Relaxed surfaces of SnCo2Mn (F-43m)

Miller indices refer to the conventional cell with roughly a = 6.0 Å. A slab's termination, or an adsorbate's site, needn't be the most stable one. Unless it was free, the lattice is the bulk crystal's, which may come from another functional.

A (110) slab (10 Co, 5 Mn and 5 Sn atoms, net moment 36.6 μB), relaxed in r2SCAN with the first 4 atoms held:
20
Lattice="4.2928 0 0 0 6.0709 0 0 0 22.8656" pbc="T T F"
Sn 0 0 11.433
Co 2.146 1.518 11.433
Co 0 3.035 11.433
Mn 2.146 4.553 11.433
Sn 0 0.28 6.527
Mn 2.146 4.719 7.106
Co 2.146 1.566 7.34
Co 0 2.999 7.321
Co 0 4.75 8.991
Mn 0 1.397 9.147
Sn 2.146 3.103 9.32
Co 2.146 6.057 9.329
Sn 2.146 3.103 13.545
Co 2.146 6.057 13.536
Mn 0 1.397 13.719
Co 0 4.75 13.874
Co 2.146 1.566 15.526
Co 0 2.999 15.544
Mn 2.146 4.719 15.76
Sn 0 0.28 16.339

A (210) slab (32 Co, 16 Mn and 16 Sn atoms, net moment 114.7 μB), relaxed in r2SCAN with the first 20 atoms held:
64
Lattice="7.4353 0 0 -2.4784 11.0839 0 0 0 25.14" pbc="T T F"
Co 2.478 2.217 11.212
Sn 3.718 4.988 11.212
Co 4.957 7.759 11.212
Sn -1.239 10.53 11.212
Co 0 1.663 11.891
Mn 1.239 4.434 11.891
Co 2.478 7.205 11.891
Mn 3.718 9.976 11.891
Sn 4.957 1.108 12.57
Co 6.196 3.879 12.57
Sn 0 6.65 12.57
Co 1.239 9.421 12.57
Mn 2.478 0.554 13.249
Co 3.718 3.325 13.249
Mn 4.957 6.096 13.249
Co -1.239 8.867 13.249
Co 0 0 13.927
Sn 1.239 2.771 13.927
Co 2.478 5.542 13.927
Sn 3.718 8.313 13.927
Sn 3.69 2.875 7.184
Sn 0.075 0.285 7.357
Co 1.105 2.83 7.548
Co 6.123 2.467 7.875
Mn 0.092 5.097 7.952
Mn 2.988 5.868 8.009
Mn 4.755 0.174 8.167
Co 0.813 7.471 8.262
Sn 5.651 7.167 8.388
Co -0.032 9.82 8.601
Co 5.092 4.538 8.8
Mn 2.082 1.159 9.05
Co 5.001 9.554 9.199
Co 2.316 3.846 9.275
Sn 2.64 8.688 9.598
Co 6.428 0.546 9.998
Mn 4.588 2.346 9.963
Sn -0.148 3.225 9.951
Co 1.309 6.056 10.011
Mn 0.001 8.24 10.472
Co 1.286 10.985 10.46
Co -1.205 5.589 10.566
Co -0.112 5.045 14.571
Mn 6.218 2.082 14.71
Co 2.398 10.494 14.695
Mn 1.153 7.528 14.78
Co -1.364 7.432 15.081
Co 3.714 1.572 15.186
Sn -0.186 9.914 15.28
Sn 4.719 4.276 15.487
Co 1.291 1.143 15.927
Co 3.83 6.681 15.867
Co 0.01 3.468 16.37
Co 2.468 8.793 16.407
Mn 4.068 10.914 16.484
Sn 1.622 5.671 16.814
Co 5.259 2.071 16.926
Mn -1.083 5.924 16.924
Co 0.267 8.162 17.062
Mn 2.557 2.841 17.171
Mn 1.382 11.082 17.248
Sn 5.01 8.345 17.544
Co -1.11 10.64 17.61
Sn 0.016 1.721 18.318

A (100) slab (16 Co, 8 Mn and 8 Sn atoms, net moment 57.6 μB), relaxed in r2SCAN with the first 12 atoms held:
32
Lattice="4.2928 0 0 0 8.5856 0 0 0 26.4218" pbc="T T F"
Co 0 0 11.693
Sn 2.146 2.146 11.693
Co 0 4.293 11.693
Sn 2.146 6.439 11.693
Mn 2.146 0 13.211
Co 0 2.146 13.211
Mn 2.146 4.293 13.211
Co 0 6.439 13.211
Sn 0 0 14.729
Co 2.146 2.146 14.729
Sn 0 4.293 14.729
Co 2.146 6.439 14.729
Sn 0 1.023 7.476
Co 0 6.682 7.472
Mn 2.146 8.113 7.652
Sn 0 4.288 8.64
Co 2.146 2.129 8.786
Co 2.146 6.07 8.816
Mn 0 7.083 9.778
Co 2.146 0.063 10.099
Mn 0 1.896 10.097
Co 2.146 4.203 10.25
Co 2.146 0.148 16.331
Mn 0 2.111 16.288
Co 2.146 4.402 16.271
Mn 0 6.439 16.281
Co 0 4.203 17.583
Mn 2.146 2.49 17.701
Co 0 8.572 17.665
Sn 2.146 6.457 17.982
Co 0 2.01 18.825
Sn 2.146 0.405 19.463

A (331) slab (16 Co, 8 Mn and 8 Sn atoms, net moment 57.4 μB), relaxed in r2SCAN with the first 12 atoms held:
32
Lattice="4.2928 0 0 2.1464 9.3559 0 0 0 25.0739" pbc="T T F"
Mn 2.146 5.417 10.622
Co 4.293 3.939 10.97
Co 2.146 2.462 11.318
Sn 4.293 0.985 11.666
Mn 4.293 8.863 12.015
Co 2.146 7.386 12.363
Co 4.293 5.909 12.711
Sn 2.146 4.432 13.059
Mn 4.293 2.954 13.407
Co 2.146 1.477 13.756
Co 0 0 14.104
Sn 4.293 7.879 14.452
Sn 6.214 9.212 6.926
Co 1.917 1.141 7.546
Mn 4.071 7.791 7.759
Co 1.938 6.487 8.419
Sn 1.998 3.594 8.537
Co 4.145 5.072 8.732
Mn 4.134 1.891 9.002
Co 2.055 0.47 9.729
Co 2.153 8.489 9.739
Sn 4.289 6.984 10.322
Co 4.289 4.833 15.009
Co 2.137 3.22 15.237
Mn 2.141 6.217 15.417
Mn 2.124 0.893 16.188
Co 2.13 8.721 16.241
Sn 4.277 2.656 16.721
Co 4.273 7.93 17.051
Co 2.129 4.352 17.166
Mn 4.276 5.516 17.43
Sn 2.128 6.964 18.256

A (211) slab (18 Co, 9 Mn and 9 Sn atoms, net moment 62.8 μB), relaxed in r2SCAN with the first 12 atoms held:
36
Lattice="4.2928 0 0 0 10.5151 0 0 0 24.1938" pbc="T T F"
Sn 2.146 0 10.858
Mn 2.146 2.629 10.858
Co 2.146 5.258 10.858
Co 2.146 7.886 10.858
Co 0 1.753 12.097
Co 0 4.381 12.097
Sn 0 7.01 12.097
Mn 0 9.639 12.097
Co 2.146 0.876 13.336
Sn 2.146 3.505 13.336
Mn 2.146 6.134 13.336
Co 2.146 8.763 13.336
Sn 2.146 6.259 6.87
Mn 0 2.413 7.215
Co 0 7.627 7.307
Co 0 4.964 7.397
Sn 0 10.229 7.379
Co 2.146 3.858 8.045
Co 2.146 1.56 8.501
Mn 2.146 8.557 8.451
Mn 0 6.514 9.438
Sn 0 3.742 9.637
Co 0 1.095 9.745
Co 0 8.951 9.797
Co 0 5.096 14.349
Co 0 7.752 14.52
Sn 0 10.386 14.492
Mn 0 2.488 14.639
Co 2.146 4.914 15.683
Co 2.146 2.383 15.987
Mn 2.146 10.452 16.138
Sn 2.146 7.654 16.152
Mn 0 6.193 16.55
Co 0 9.088 16.694
Co 0 1.119 16.758
Sn 0 3.66 17.171
